Relaxed structures from a DFT study of these cases:
- the reaction La(CH3COO)3* → La vacancy + La(CH3COO)3(g) at a top La atom (originally bonded to 9 F) on LaF3(0001)
- the reaction La(CH3COO)2* + F* + CH3COOH(g) → La(CH3COO)3* + HF(g) at a top La atom (originally bonded to 9 F) on LaF3(0001)
- the reaction La* + 3 F* → La vacancy + LaF3(g) at a top La atom (originally bonded to 9 F) on LaF3(0001)
- the reaction La* + 3 F* + 3 CH3COOH(g) → La vacancy + La(CH3COO)3(g) + 3 HF(g) at a top La atom (originally bonded to 9 F) on LaF3(0001)
- the etch reaction LaF3(s) + 3 CH3COOH(g) → La(CH3COO)3(g) + 3 HF(g) of bulk LaF3 (P-3c1)
- a top La atom (originally bonded to 9 F) carrying 2 CH3COO (the surface has 2 F fewer) on LaF3(0001)
- a top La atom (originally bonded to 9 F) carrying 3 CH3COO (the surface has 3 F fewer) on LaF3(0001)

They can include metastable forms and reference structures, such as a clean host or a free molecule. Learned potentials proposed many of the starting structures, and made any amorphous part.

A slab (C4F79H6La27O4), relaxed in r2SCAN+rVV10 with the first 24 atoms held:
120
Lattice="12.3864 0 0 6.1932 10.727 0 0 0 30" pbc="T T F"
F 9.851 0.834 6.003
F 6.738 0.966 6.004
F 1.99 1.778 6.003
F 3.66 4.408 6.004
F 12.938 4.535 6
F 8.18 5.353 6.004
F 9.845 7.982 6
F 6.738 8.114 6.003
F 14.376 8.937 6
F 10.323 3.577 6.57
F 16.513 7.152 6.57
F 10.322 10.725 6.57
F 0 0 7.025
F 6.193 3.575 7.03
F 12.386 7.151 7.018
La 8.314 2.275 7.205
La 4.007 2.389 7.205
La 12.455 2.486 7.204
La 14.505 5.848 7.205
La 10.198 5.968 7.205
La 6.259 6.062 7.205
La 8.312 9.424 7.204
La 16.392 9.543 7.204
La 12.455 9.638 7.205
F 8.258 0.007 7.997
F 2.071 3.572 8.006
F 8.249 7.144 8.005
F 2.253 0.903 8.435
F 5.833 1.174 8.43
F 10.474 1.531 8.43
F 8.467 4.461 8.418
F 12.036 4.754 8.398
F 4.287 5.084 8.394
F 14.632 8.054 8.389
F 5.829 8.31 8.413
F 10.497 8.634 8.403
F 8.136 2.145 9.634
F 12.653 2.453 9.612
F 3.983 2.61 9.643
F 14.366 5.702 9.585
F 6.455 5.951 9.615
F 10.139 6.146 9.609
F 8.167 9.243 9.589
F 12.676 9.613 9.624
F 16.306 9.768 9.596
F 16.512 7.178 10.396
F 10.304 10.705 10.396
F 10.352 3.57 10.546
F 12.403 7.181 10.579
F 6.197 10.704 10.592
La 4.091 4.815 10.803
La 8.286 4.769 10.844
La 12.414 4.775 10.806
La 6.212 8.3 10.812
La 10.292 8.338 10.827
La 14.478 8.39 10.795
La 6.176 1.132 10.897
La 2.089 1.23 10.851
La 10.297 1.19 10.854
F 6.163 3.564 10.855
F 2.076 3.565 11.206
F 8.247 7.155 11.226
F 8.259 0.021 11.289
F 14.518 6.24 12.038
F 16.74 9.35 12.05
F 12.23 2.133 12.101
F 8.356 2.642 12.114
F 10.597 5.855 12.079
F 5.858 5.981 12.089
F 12.022 9.51 12.12
F 8.321 9.844 12.056
F 4.232 1.937 12.169
F 3.699 4.391 13.148
F 12.894 4.455 13.138
F 8.211 5.377 13.171
F 9.927 8.168 13.245
F 14.418 8.829 13.153
F 10.123 0.947 13.32
F 6.487 8.303 13.296
F 6.537 1.01 13.391
F 2.017 1.34 13.59
F 10.337 3.667 13.715
F 16.442 7.042 13.779
F 12.461 7.044 13.908
F 6.263 3.664 14.005
La 14.471 5.794 14.431
La 16.448 9.361 14.433
La 8.289 9.578 14.444
F 10.417 10.719 14.449
La 8.365 2.383 14.507
La 12.284 2.48 14.468
La 10.249 6.017 14.494
La 6.208 6.05 14.479
La 4.24 2.459 14.567
La 12.487 9.405 14.564
F 18.488 10.706 14.632
F 2.035 3.475 15.173
F 8.19 7.278 15.188
F 14.582 10.696 15.162
F 12.071 4.817 15.529
F 4.353 4.932 15.542
F 14.515 7.935 15.537
F 8.471 4.559 15.564
F 5.498 8.031 15.734
F 10.797 8.109 15.663
F 10.407 1.985 15.78
O 6.364 1.909 16.032
O 2.11 0.099 16.465
O 3.599 1.709 16.818
O 12.273 10.554 16.773
C 6.305 1.035 16.979
C 2.919 0.733 17.214
C 6.54 1.536 18.373
H 7.548 1.952 18.434
C 3.082 0.253 18.627
H 5.843 2.35 18.575
H 10.045 10.203 18.611
H 8.354 10.535 18.995
H 6.426 0.74 19.104
H 3.419 1.057 19.278

A slab (C4F79H6La27O4), relaxed in r2SCAN+rVV10 with the first 24 atoms held:
120
Lattice="12.3864 0 0 6.1932 10.727 0 0 0 30" pbc="T T F"
F 9.851 0.834 6.003
F 6.738 0.966 6.004
F 1.99 1.778 6.003
F 3.66 4.408 6.004
F 12.938 4.535 6
F 8.18 5.353 6.004
F 9.845 7.982 6
F 6.738 8.114 6.003
F 14.376 8.937 6
F 10.323 3.577 6.57
F 16.513 7.152 6.57
F 10.322 10.725 6.57
F 0 0 7.025
F 6.193 3.575 7.03
F 12.386 7.151 7.018
La 8.314 2.275 7.205
La 4.007 2.389 7.205
La 12.455 2.486 7.204
La 14.505 5.848 7.205
La 10.198 5.968 7.205
La 6.259 6.062 7.205
La 8.312 9.424 7.204
La 16.392 9.543 7.204
La 12.455 9.638 7.205
F 14.446 3.577 8.01
F 8.258 7.156 8.017
F 14.454 10.723 8.015
F 2.275 0.901 8.407
F 5.836 1.157 8.428
F 10.469 1.514 8.415
F 8.468 4.477 8.404
F 12.029 4.723 8.407
F 4.272 5.091 8.42
F 14.669 8.053 8.407
F 5.836 8.311 8.402
F 10.46 8.676 8.409
F 8.118 2.132 9.608
F 12.667 2.359 9.616
F 3.96 2.632 9.605
F 14.288 5.721 9.605
F 6.481 5.97 9.599
F 10.203 6.211 9.595
F 8.093 9.325 9.615
F 12.672 9.509 9.599
F 16.402 9.779 9.627
F 4.145 0.009 10.376
F 10.311 3.574 10.355
F 4.124 7.132 10.355
La 2.115 1.204 10.837
F 6.183 3.585 10.832
La 12.366 4.722 10.831
La 4.075 4.774 10.85
La 8.294 4.782 10.824
La 6.172 8.295 10.819
La 14.494 8.349 10.825
La 10.287 8.375 10.827
La 6.201 1.162 10.873
La 10.27 1.231 10.855
F 12.386 7.151 10.921
F 12.379 0 10.98
F 14.426 3.572 11.297
F 8.257 7.167 11.25
F 14.455 10.706 11.293
F 10.422 5.683 12.041
F 12.101 9.587 12.046
F 4.247 2.145 12.066
F 12.057 2.472 12.078
F 8.386 2.62 12.072
F 5.885 5.988 12.058
F 14.643 6.177 12.051
F 16.598 9.185 12.095
F 8.502 9.769 12.081
F 8.126 5.174 13.199
F 6.57 8.33 13.235
F 10.152 0.862 13.259
F 6.539 1.134 13.306
F 1.869 1.482 13.256
F 3.878 4.493 13.304
F 12.647 4.85 13.277
F 10.253 8.064 13.272
F 14.247 8.508 13.279
F 4.14 0.041 13.749
F 10.264 3.55 13.718
F 4.172 7.103 13.761
La 10.288 5.828 14.45
La 14.544 5.994 14.439
La 6.245 6.093 14.433
La 12.288 9.566 14.428
La 4.004 2.32 14.528
La 12.265 2.454 14.476
F 6.163 3.617 14.532
La 16.477 9.404 14.49
La 8.376 9.582 14.48
La 8.327 2.361 14.579
F 18.566 10.708 14.666
F 12.388 7.13 14.808
F 14.349 3.626 15.022
F 14.434 10.615 15.047
F 8.313 7.206 15.059
F 8.597 4.549 15.619
F 2.438 0.86 15.694
F 10.389 1.695 15.692
F 11.756 4.47 15.709
F 14.98 7.941 15.718
F 5.742 8.136 15.675
F 10.375 8.955 15.703
O 5.676 0.882 15.883
O 4.297 5.345 15.903
O 4.255 3.319 16.824
C 4.637 4.504 16.82
C 6.302 1.306 16.935
O 7.299 2.044 16.856
H 6.624 4.731 17.488
C 5.618 4.979 17.853
H 5.547 6.055 18.006
C 5.776 0.853 18.261
H 4.741 1.184 18.35
H 11.959 10.488 18.292
H 5.488 4.437 18.787
H 6.376 1.246 19.076

A slab (C4F79H6La27O4), relaxed in r2SCAN+rVV10 with the first 24 atoms held:
120
Lattice="12.3864 0 0 6.1932 10.727 0 0 0 30" pbc="T T F"
F 9.851 0.834 6.003
F 6.738 0.966 6.004
F 1.99 1.778 6.003
F 3.66 4.408 6.004
F 12.938 4.535 6
F 8.18 5.353 6.004
F 9.845 7.982 6
F 6.738 8.114 6.003
F 14.376 8.937 6
F 10.323 3.577 6.57
F 16.513 7.152 6.57
F 10.322 10.725 6.57
F 0 0 7.025
F 6.193 3.575 7.03
F 12.386 7.151 7.018
La 8.314 2.275 7.205
La 4.007 2.389 7.205
La 12.455 2.486 7.204
La 14.505 5.848 7.205
La 10.198 5.968 7.205
La 6.259 6.062 7.205
La 8.312 9.424 7.204
La 16.392 9.543 7.204
La 12.455 9.638 7.205
F 8.258 0.007 7.997
F 2.071 3.572 8.006
F 8.249 7.144 8.005
F 2.252 0.903 8.436
F 5.832 1.174 8.431
F 10.474 1.532 8.429
F 8.468 4.46 8.418
F 12.036 4.755 8.398
F 4.288 5.085 8.393
F 14.631 8.054 8.388
F 5.829 8.311 8.413
F 10.498 8.634 8.403
F 8.136 2.145 9.634
F 12.653 2.455 9.613
F 3.982 2.611 9.641
F 14.366 5.703 9.584
F 6.456 5.951 9.614
F 10.14 6.145 9.61
F 8.168 9.241 9.589
F 12.675 9.612 9.624
F 16.305 9.767 9.595
F 16.512 7.178 10.396
F 10.303 10.706 10.397
F 10.352 3.57 10.547
F 12.403 7.182 10.58
F 6.197 10.704 10.588
La 4.091 4.814 10.802
La 8.286 4.768 10.843
La 12.413 4.775 10.805
La 6.213 8.301 10.812
La 10.292 8.338 10.826
La 14.478 8.389 10.794
La 6.176 1.132 10.897
La 2.089 1.231 10.851
La 10.297 1.189 10.854
F 6.162 3.564 10.853
F 2.076 3.566 11.207
F 8.248 7.155 11.225
F 8.259 0.021 11.289
F 14.517 6.24 12.038
F 16.743 9.351 12.049
F 12.231 2.131 12.101
F 8.353 2.643 12.114
F 10.597 5.854 12.08
F 5.858 5.98 12.088
F 12.021 9.509 12.12
F 8.318 9.845 12.055
F 4.233 1.94 12.168
F 3.701 4.392 13.148
F 12.894 4.455 13.138
F 8.21 5.377 13.171
F 9.926 8.169 13.243
F 14.419 8.828 13.152
F 10.121 0.948 13.317
F 6.488 8.301 13.293
F 6.536 1.01 13.391
F 2.019 1.342 13.585
F 10.338 3.666 13.713
F 16.443 7.045 13.776
F 12.459 7.044 13.911
F 6.262 3.666 14.007
La 14.472 5.796 14.43
La 16.447 9.364 14.431
La 8.289 9.579 14.442
F 10.416 10.72 14.449
La 8.365 2.383 14.507
La 12.285 2.48 14.468
La 10.248 6.016 14.494
La 6.206 6.052 14.477
La 4.24 2.459 14.567
La 12.486 9.406 14.563
F 18.488 10.705 14.62
F 2.036 3.476 15.171
F 8.188 7.279 15.187
F 14.58 10.696 15.159
F 12.068 4.813 15.531
F 4.349 4.938 15.542
F 14.516 7.936 15.536
F 8.478 4.559 15.565
F 5.498 8.036 15.732
F 10.792 8.111 15.662
F 10.407 1.979 15.777
O 6.365 1.911 16.033
O 2.096 0.124 16.452
O 3.604 1.713 16.821
O 12.272 10.556 16.771
C 6.303 1.037 16.979
C 2.917 0.737 17.206
C 6.529 1.537 18.374
H 7.533 1.962 18.44
C 3.089 0.233 18.61
H 5.824 2.344 18.575
H 10.075 10.206 18.579
H 8.374 10.481 18.968
H 6.418 0.74 19.103
H 3.404 1.033 19.276

A slab (C4F79H6La27O4), relaxed in r2SCAN+rVV10 with the first 24 atoms held:
120
Lattice="12.3864 0 0 6.1932 10.727 0 0 0 30" pbc="T T F"
F 9.851 0.834 6.003
F 6.738 0.966 6.004
F 1.99 1.778 6.003
F 3.66 4.408 6.004
F 12.938 4.535 6
F 8.18 5.353 6.004
F 9.845 7.982 6
F 6.738 8.114 6.003
F 14.376 8.937 6
F 10.323 3.577 6.57
F 16.513 7.152 6.57
F 10.322 10.725 6.57
F 0 0 7.025
F 6.193 3.575 7.03
F 12.386 7.151 7.018
La 8.314 2.275 7.205
La 4.007 2.389 7.205
La 12.455 2.486 7.204
La 14.505 5.848 7.205
La 10.198 5.968 7.205
La 6.259 6.062 7.205
La 8.312 9.424 7.204
La 16.392 9.543 7.204
La 12.455 9.638 7.205
F 8.258 0.006 7.997
F 2.071 3.572 8.006
F 8.25 7.144 8.005
F 2.254 0.904 8.434
F 5.834 1.173 8.43
F 10.473 1.53 8.428
F 8.468 4.462 8.418
F 12.036 4.752 8.398
F 4.287 5.084 8.393
F 14.633 8.054 8.389
F 5.83 8.31 8.412
F 10.495 8.636 8.403
F 8.134 2.145 9.633
F 12.653 2.447 9.61
F 3.986 2.612 9.64
F 14.363 5.704 9.585
F 6.457 5.95 9.614
F 10.142 6.149 9.609
F 8.162 9.247 9.59
F 12.675 9.608 9.624
F 16.311 9.769 9.596
F 16.512 7.175 10.388
F 10.305 10.707 10.39
F 10.351 3.57 10.535
F 12.402 7.18 10.594
F 6.197 10.703 10.613
La 4.09 4.812 10.802
La 8.287 4.77 10.844
La 12.412 4.772 10.807
La 6.21 8.298 10.811
La 10.292 8.34 10.827
La 14.48 8.387 10.796
La 6.176 1.133 10.895
La 2.089 1.226 10.851
La 10.296 1.192 10.852
F 6.164 3.565 10.858
F 2.076 3.563 11.204
F 8.248 7.156 11.225
F 8.259 0.02 11.287
F 14.523 6.239 12.038
F 16.733 9.337 12.049
F 12.224 2.147 12.097
F 8.36 2.641 12.112
F 10.592 5.846 12.079
F 5.856 5.984 12.087
F 12.018 9.517 12.12
F 8.335 9.841 12.056
F 4.23 1.941 12.165
F 3.703 4.392 13.148
F 12.896 4.459 13.137
F 8.208 5.374 13.174
F 9.932 8.162 13.244
F 14.413 8.828 13.152
F 10.125 0.942 13.315
F 6.49 8.304 13.292
F 6.533 1.016 13.39
F 2.013 1.338 13.579
F 10.339 3.665 13.714
F 16.442 7.044 13.78
F 12.46 7.043 13.911
F 6.264 3.667 14.007
La 14.472 5.794 14.431
La 16.445 9.364 14.433
La 8.291 9.576 14.445
F 10.415 10.719 14.441
La 8.365 2.385 14.507
La 12.285 2.479 14.466
La 10.249 6.015 14.495
La 6.203 6.053 14.477
La 4.242 2.459 14.565
La 12.483 9.405 14.563
F 18.49 10.704 14.629
F 2.037 3.471 15.167
F 8.188 7.275 15.185
F 14.577 10.697 15.157
F 12.074 4.813 15.53
F 4.351 4.932 15.543
F 14.516 7.936 15.536
F 8.481 4.553 15.569
F 5.498 8.033 15.732
F 10.792 8.11 15.663
F 10.407 1.978 15.776
O 6.365 1.913 16.031
O 2.111 0.107 16.462
O 3.596 1.721 16.819
O 12.261 10.561 16.77
C 6.302 1.04 16.977
C 2.91 0.749 17.216
C 6.537 1.541 18.37
H 7.538 1.975 18.43
C 3.051 0.289 18.639
H 5.827 2.343 18.573
H 10.002 10.228 18.647
H 8.311 10.593 19.004
H 6.435 0.745 19.102
H 3.392 1.1 19.278

A slab (C6F78H9La27O6), relaxed in r2SCAN+rVV10 with the first 24 atoms held:
126
Lattice="12.3864 0 0 6.1932 10.727 0 0 0 30" pbc="T T F"
F 9.851 0.834 6.003
F 6.738 0.966 6.004
F 1.99 1.778 6.003
F 3.66 4.408 6.004
F 12.938 4.535 6
F 8.18 5.353 6.004
F 9.845 7.982 6
F 6.738 8.114 6.003
F 14.376 8.937 6
F 10.323 3.577 6.57
F 16.513 7.152 6.57
F 10.322 10.725 6.57
F 0 0 7.025
F 6.193 3.575 7.03
F 12.386 7.151 7.018
La 8.314 2.275 7.205
La 4.007 2.389 7.205
La 12.455 2.486 7.204
La 14.505 5.848 7.205
La 10.198 5.968 7.205
La 6.259 6.062 7.205
La 8.312 9.424 7.204
La 16.392 9.543 7.204
La 12.455 9.638 7.205
F 8.258 0.007 8
F 2.069 3.572 8
F 8.25 7.144 8.003
F 2.253 0.902 8.432
F 5.831 1.174 8.432
F 10.475 1.53 8.431
F 8.47 4.461 8.412
F 12.034 4.753 8.396
F 4.288 5.087 8.413
F 14.63 8.053 8.385
F 5.83 8.313 8.41
F 10.495 8.638 8.403
F 8.129 2.151 9.63
F 12.667 2.459 9.611
F 3.973 2.619 9.639
F 14.359 5.694 9.587
F 6.468 5.955 9.615
F 10.141 6.149 9.603
F 8.164 9.246 9.584
F 12.67 9.609 9.622
F 16.308 9.764 9.601
F 16.515 7.169 10.381
F 10.299 10.713 10.405
F 10.352 3.566 10.529
F 12.401 7.179 10.594
F 6.188 10.705 10.599
La 4.077 4.811 10.842
La 8.291 4.768 10.829
La 12.413 4.772 10.806
La 6.211 8.298 10.808
La 10.29 8.34 10.825
La 14.482 8.377 10.793
La 6.174 1.137 10.888
La 2.08 1.227 10.851
La 10.288 1.188 10.854
F 6.163 3.574 10.861
F 8.246 7.152 11.22
F 8.252 0.022 11.284
F 2.079 3.562 11.252
F 14.549 6.236 12.037
F 8.307 9.821 12.043
F 4.23 1.986 12.146
F 12.214 2.143 12.087
F 8.361 2.636 12.106
F 10.58 5.847 12.067
F 5.838 6.007 12.095
F 16.738 9.315 12.063
F 12.01 9.528 12.117
F 12.862 4.455 13.131
F 14.419 8.841 13.125
F 8.212 5.379 13.161
F 9.907 8.165 13.238
F 10.134 0.94 13.317
F 3.761 4.444 13.264
F 6.481 8.3 13.301
F 6.497 1.041 13.402
F 1.999 1.303 13.523
F 10.336 3.67 13.718
F 16.419 7.004 13.917
F 12.424 7.056 13.856
F 6.28 3.669 13.981
La 16.43 9.347 14.449
La 8.276 9.59 14.435
F 10.4 10.707 14.414
La 4.283 2.42 14.543
La 8.374 2.4 14.501
La 12.29 2.467 14.453
La 14.376 5.807 14.497
La 10.247 6.025 14.483
La 6.242 6.053 14.468
La 12.486 9.407 14.554
F 18.476 10.697 14.645
F 8.389 0.008 15.144
F 2.061 3.416 15.113
F 8.194 7.289 15.187
F 12.089 4.831 15.513
F 14.417 8.056 15.497
F 8.461 4.583 15.561
F 10.799 8.1 15.652
F 10.416 2.004 15.783
F 5.521 8.028 15.757
O 4.623 4.759 15.889
O 6.412 1.924 16.056
O 2.122 0.226 16.407
O 12.236 10.564 16.74
O 3.653 1.777 16.852
C 3.935 5.071 16.946
O 15.205 5.603 16.867
C 6.401 1.01 16.962
C 2.895 0.842 17.207
C 6.868 1.405 18.333
H 7.898 1.764 18.268
C 4.526 4.72 18.276
H 5.601 4.9 18.281
H 4.368 3.647 18.413
C 2.867 0.453 18.659
H 6.265 2.24 18.691
H 8.684 10.168 18.785
H 6.813 0.568 19.023
H 3.86 0.553 19.094
H 4.032 5.264 19.076
H 2.198 1.139 19.184

A slab (C6F78H9La27O6), relaxed in r2SCAN+rVV10 with the first 24 atoms held:
126
Lattice="12.3864 0 0 6.1932 10.727 0 0 0 30" pbc="T T F"
F 9.851 0.834 6.003
F 6.738 0.966 6.004
F 1.99 1.778 6.003
F 3.66 4.408 6.004
F 12.938 4.535 6
F 8.18 5.353 6.004
F 9.845 7.982 6
F 6.738 8.114 6.003
F 14.376 8.937 6
F 10.323 3.577 6.57
F 16.513 7.152 6.57
F 10.322 10.725 6.57
F 0 0 7.025
F 6.193 3.575 7.03
F 12.386 7.151 7.018
La 8.314 2.275 7.205
La 4.007 2.389 7.205
La 12.455 2.486 7.204
La 14.505 5.848 7.205
La 10.198 5.968 7.205
La 6.259 6.062 7.205
La 8.312 9.424 7.204
La 16.392 9.543 7.204
La 12.455 9.638 7.205
F 14.449 3.578 8.012
F 8.258 7.153 8.02
F 14.452 10.722 8.02
F 2.275 0.904 8.42
F 5.837 1.15 8.427
F 10.468 1.515 8.413
F 8.475 4.48 8.405
F 12.029 4.72 8.408
F 4.268 5.093 8.411
F 14.664 8.058 8.404
F 5.84 8.309 8.398
F 10.46 8.677 8.401
F 8.107 2.144 9.604
F 12.671 2.361 9.614
F 3.978 2.641 9.605
F 14.28 5.728 9.606
F 6.475 5.949 9.596
F 10.221 6.216 9.595
F 8.098 9.315 9.612
F 12.657 9.493 9.609
F 16.407 9.78 9.627
F 4.127 7.138 10.322
F 4.135 0.019 10.37
F 10.316 3.57 10.353
La 12.366 4.712 10.84
La 4.087 4.787 10.834
La 8.301 4.778 10.825
La 6.174 8.291 10.811
La 14.503 8.35 10.822
La 10.294 8.381 10.813
La 2.106 1.218 10.863
La 6.197 1.163 10.867
La 10.285 1.233 10.859
F 6.185 3.585 10.881
F 12.392 7.152 10.972
F 6.194 10.717 10.976
F 8.265 7.164 11.238
F 14.443 3.583 11.308
F 14.448 10.706 11.283
F 10.408 5.664 12.041
F 5.878 6.016 12.047
F 14.686 6.184 12.048
F 4.234 2.128 12.063
F 12.094 2.45 12.077
F 8.402 2.614 12.066
F 16.604 9.164 12.1
F 12.071 9.621 12.063
F 8.513 9.776 12.077
F 10.12 0.833 13.227
F 8.103 5.15 13.205
F 6.594 8.299 13.222
F 6.487 1.178 13.325
F 1.913 1.465 13.326
F 3.963 4.517 13.294
F 12.662 4.879 13.265
F 10.23 8.065 13.261
F 14.235 8.51 13.274
F 10.295 3.54 13.736
F 4.115 0.045 13.827
F 4.165 7.122 13.785
La 10.291 5.823 14.45
La 14.535 6.013 14.425
La 6.21 6.073 14.429
La 8.369 9.522 14.449
La 12.277 9.558 14.438
La 4.081 2.35 14.5
La 16.471 9.434 14.503
La 8.351 2.364 14.561
La 12.294 2.453 14.566
F 6.182 3.62 14.56
F 6.209 10.669 14.615
F 12.389 7.145 14.797
F 14.438 3.654 14.978
F 14.399 10.609 15.029
F 8.291 7.177 15.055
F 10.345 1.577 15.645
F 8.654 4.527 15.621
F 11.8 4.538 15.704
F 14.967 7.957 15.728
F 5.746 8.136 15.67
F 10.362 8.89 15.705
O 2.493 0.802 15.944
O 5.683 0.859 15.935
O 4.267 5.313 15.929
O 7.334 2.054 16.826
C 6.391 1.254 16.941
O 13.135 1.846 16.851
O 4.221 3.289 16.855
C 4.352 4.525 16.946
C 1.801 1.2 16.965
H 11.613 10.553 18.225
C 6.046 0.712 18.298
C 2.339 0.87 18.325
C 4.67 5.147 18.276
H 4.305 6.171 18.322
H 8.966 10.598 18.336
H 5.759 5.17 18.38
H 3.146 1.579 18.526
H 5.492 1.489 18.829
H 6.956 0.513 18.861
H 1.568 0.977 19.084
H 4.272 4.545 19.089

A slab (C6F78H9La27O6), relaxed in r2SCAN+rVV10 with the first 24 atoms held:
126
Lattice="12.3864 0 0 6.1932 10.727 0 0 0 30" pbc="T T F"
F 9.851 0.834 6.003
F 6.738 0.966 6.004
F 1.99 1.778 6.003
F 3.66 4.408 6.004
F 12.938 4.535 6
F 8.18 5.353 6.004
F 9.845 7.982 6
F 6.738 8.114 6.003
F 14.376 8.937 6
F 10.323 3.577 6.57
F 16.513 7.152 6.57
F 10.322 10.725 6.57
F 0 0 7.025
F 6.193 3.575 7.03
F 12.386 7.151 7.018
La 8.314 2.275 7.205
La 4.007 2.389 7.205
La 12.455 2.486 7.204
La 14.505 5.848 7.205
La 10.198 5.968 7.205
La 6.259 6.062 7.205
La 8.312 9.424 7.204
La 16.392 9.543 7.204
La 12.455 9.638 7.205
F 8.258 0.008 8
F 2.07 3.572 8
F 8.25 7.144 8.003
F 2.253 0.903 8.433
F 5.831 1.174 8.432
F 10.474 1.53 8.432
F 8.47 4.461 8.412
F 12.034 4.752 8.397
F 4.288 5.087 8.412
F 14.63 8.053 8.385
F 5.831 8.313 8.41
F 10.495 8.638 8.403
F 8.128 2.153 9.631
F 12.666 2.458 9.611
F 3.975 2.62 9.641
F 14.359 5.694 9.587
F 6.468 5.953 9.615
F 10.141 6.149 9.604
F 8.163 9.245 9.584
F 12.671 9.608 9.622
F 16.309 9.764 9.6
F 16.514 7.168 10.378
F 10.298 10.713 10.401
F 10.353 3.566 10.529
F 12.4 7.18 10.598
F 6.189 10.704 10.605
La 4.077 4.812 10.841
La 8.292 4.768 10.83
La 12.413 4.772 10.807
La 6.21 8.297 10.807
La 10.288 8.341 10.825
La 14.483 8.377 10.792
La 6.174 1.136 10.888
La 2.081 1.227 10.852
La 10.289 1.188 10.855
F 6.163 3.574 10.868
F 8.245 7.152 11.221
F 8.253 0.022 11.282
F 2.08 3.563 11.253
F 14.549 6.237 12.036
F 8.313 9.821 12.042
F 4.227 1.981 12.148
F 12.217 2.145 12.088
F 8.365 2.635 12.107
F 10.58 5.844 12.068
F 5.838 6.01 12.093
F 16.736 9.314 12.061
F 12.008 9.53 12.117
F 12.863 4.456 13.132
F 14.418 8.844 13.125
F 8.211 5.377 13.161
F 9.91 8.164 13.238
F 10.14 0.94 13.317
F 3.763 4.443 13.261
F 6.477 8.303 13.303
F 6.5 1.039 13.401
F 1.999 1.301 13.527
F 10.337 3.669 13.717
F 16.419 7.004 13.91
F 12.425 7.057 13.862
F 6.278 3.668 13.985
La 16.432 9.346 14.448
La 8.277 9.587 14.434
F 10.403 10.709 14.419
La 4.279 2.42 14.544
La 8.376 2.399 14.502
La 12.289 2.467 14.454
La 14.379 5.806 14.497
La 10.247 6.024 14.484
La 6.239 6.052 14.467
La 12.489 9.407 14.553
F 18.478 10.696 14.656
F 8.391 0.007 15.143
F 2.061 3.417 15.111
F 8.192 7.286 15.185
F 12.086 4.828 15.514
F 14.423 8.055 15.494
F 8.465 4.581 15.561
F 10.796 8.106 15.655
F 10.414 2.003 15.783
F 5.515 8.02 15.758
O 4.609 4.764 15.883
O 6.416 1.922 16.058
O 2.145 0.196 16.415
O 12.243 10.563 16.744
O 3.661 1.763 16.854
C 3.927 5.073 16.945
O 15.197 5.606 16.873
C 6.397 1.012 16.967
C 2.959 0.781 17.198
C 6.858 1.409 18.339
H 7.937 1.581 18.3
C 4.525 4.717 18.271
H 5.598 4.907 18.272
H 4.379 3.64 18.399
H 10.068 10.181 18.54
C 3.109 0.234 18.589
H 6.394 2.351 18.629
H 8.375 10.507 18.932
H 6.648 0.63 19.066
H 4.029 5.25 19.077
H 3.448 1.004 19.278

A slab (C6F78H9La27O6), relaxed in r2SCAN+rVV10 with the first 24 atoms held:
126
Lattice="12.3864 0 0 6.1932 10.727 0 0 0 30" pbc="T T F"
F 9.851 0.834 6.003
F 6.738 0.966 6.004
F 1.99 1.778 6.003
F 3.66 4.408 6.004
F 12.938 4.535 6
F 8.18 5.353 6.004
F 9.845 7.982 6
F 6.738 8.114 6.003
F 14.376 8.937 6
F 10.323 3.577 6.57
F 16.513 7.152 6.57
F 10.322 10.725 6.57
F 0 0 7.025
F 6.193 3.575 7.03
F 12.386 7.151 7.018
La 8.314 2.275 7.205
La 4.007 2.389 7.205
La 12.455 2.486 7.204
La 14.505 5.848 7.205
La 10.198 5.968 7.205
La 6.259 6.062 7.205
La 8.312 9.424 7.204
La 16.392 9.543 7.204
La 12.455 9.638 7.205
F 14.448 3.583 8.006
F 8.263 7.152 8.012
F 14.449 10.72 8.01
F 2.258 0.898 8.414
F 5.839 1.159 8.436
F 10.478 1.501 8.411
F 8.477 4.47 8.417
F 12.025 4.724 8.404
F 4.271 5.094 8.418
F 14.662 8.053 8.402
F 5.842 8.325 8.4
F 10.467 8.677 8.409
F 8.144 2.103 9.607
F 12.669 2.397 9.613
F 3.932 2.627 9.601
F 14.275 5.743 9.604
F 6.49 5.989 9.585
F 10.229 6.209 9.607
F 8.126 9.298 9.618
F 12.661 9.498 9.621
F 16.364 9.764 9.624
F 4.135 0.031 10.383
F 10.304 3.554 10.392
F 4.141 7.133 10.363
F 6.184 3.579 10.712
La 10.266 1.205 10.844
La 12.354 4.723 10.824
La 4.083 4.767 10.83
La 8.286 4.778 10.837
La 6.198 8.293 10.811
La 14.505 8.342 10.816
La 10.278 8.394 10.835
F 18.572 10.719 10.849
La 2.101 1.216 10.853
La 6.207 1.167 10.876
F 12.385 7.16 10.986
F 8.278 7.15 11.233
F 14.429 3.598 11.286
F 14.432 10.688 11.294
F 5.92 5.918 12.029
F 14.673 6.185 12.042
F 4.301 2.186 12.064
F 12.094 2.388 12.079
F 8.3 2.619 12.075
F 10.418 5.642 12.059
F 16.651 9.213 12.101
F 12.027 9.633 12.087
F 8.472 9.818 12.105
F 9.977 0.84 13.205
F 8.134 5.115 13.246
F 6.691 8.169 13.178
F 1.986 1.678 13.258
F 3.966 4.544 13.314
F 12.671 4.829 13.271
F 10.199 8.034 13.281
F 14.235 8.529 13.276
F 6.458 1.149 13.377
F 10.329 3.481 13.713
F 4.188 7.163 13.747
F 4.025 0.041 13.919
F 6.212 10.692 14.297
La 6.202 6.057 14.406
La 14.556 6.065 14.407
La 4.063 2.372 14.509
La 12.385 2.458 14.473
La 10.312 5.772 14.462
La 16.462 9.486 14.501
La 12.234 9.568 14.452
La 8.371 2.328 14.567
F 6.202 3.607 14.57
La 8.307 9.41 14.573
F 12.397 7.12 14.789
F 14.437 3.755 15.044
F 8.305 7.052 15.122
F 14.369 10.608 15.079
F 10.512 1.453 15.613
F 5.829 8.234 15.565
F 8.77 4.401 15.665
F 11.805 4.424 15.73
F 15.003 7.975 15.733
F 10.404 8.832 15.724
O 2.108 1.103 15.804
O 4.284 5.409 15.933
O 5.545 0.862 15.985
O 7.295 1.966 16.811
O 4.239 3.382 16.848
C 1.878 0.528 16.944
C 6.272 1.281 16.971
C 4.286 4.622 16.953
O 7.92 10.023 17.013
H 13.175 1.921 18.111
H 2.53 2.167 18.138
C 1.752 1.404 18.154
C 4.361 5.271 18.305
C 5.811 0.912 18.351
H 5.342 5.739 18.414
H 3.626 6.074 18.367
H 11.594 10.629 18.359
H 5.001 1.598 18.61
H 1.788 0.812 19.065
H 6.615 1.021 19.073
H 4.216 4.547 19.102
